Relaxed crystal structures

Co2Ni14Si16C (P1), no spin, relaxed in r2SCAN:
{"group": "P1", "cell": {"a": 7.58, "b": 7.56, "c": 8.509, "alpha": 113.71, "beta": 114.43, "gamma": 94.73}, "sites": [["Co", "1a", 0.0947, 0.2865, 0.374], ["Co", "1a", 0.9133, 0.7188, 0.639], ["Ni", "1a", 0.0367, 0.3518, 0.8887], ["Ni", "1a", 0.9638, 0.658, 0.1372], ["Ni", "1a", 0.1571, 0.9755, 0.1424], ["Ni", "1a", 0.8505, 0.0445, 0.8885], ["Ni", "1a", 0.2171, 0.9106, 0.639], ["Ni", "1a", 0.7901, 0.1041, 0.3914], ["Ni", "1a", 0.2869, 0.6056, 0.3817], ["Ni", "1a", 0.7163, 0.4143, 0.6411], ["Ni", "1a", 0.3574, 0.5642, 0.917], ["Ni", "1a", 0.6549, 0.4691, 0.1346], ["Ni", "1a", 0.4035, 0.2098, 0.6279], ["Ni", "1a", 0.6031, 0.7945, 0.3903], ["Ni", "1a", 0.47, 0.1639, 0.1408], ["Ni", "1a", 0.5449, 0.8653, 0.8977], ["Si", "1a", 0.0147, 0.4402, 0.639], ["Si", "1a", 0.9852, 0.5761, 0.3883], ["Si", "1a", 0.0661, 0.9865, 0.3827], ["Si", "1a", 0.9362, 0.0204, 0.6408], ["Si", "1a", 0.1848, 0.2752, 0.14], ["Si", "1a", 0.828, 0.7455, 0.8904], ["Si", "1a", 0.2356, 0.8367, 0.8928], ["Si", "1a", 0.7703, 0.1907, 0.1394], ["Si", "1a", 0.2663, 0.696, 0.1451], ["Si", "1a", 0.7361, 0.3238, 0.8864], ["Si", "1a", 0.3217, 0.2433, 0.8901], ["Si", "1a", 0.6859, 0.7758, 0.142], ["Si", "1a", 0.458, 0.5527, 0.6387], ["Si", "1a", 0.579, 0.4941, 0.3875], ["Si", "1a", 0.4903, 0.0743, 0.3869], ["Si", "1a", 0.5179, 0.9346, 0.6367], ["C", "1a", 0.2617, 0.4068, 0.6445]]}
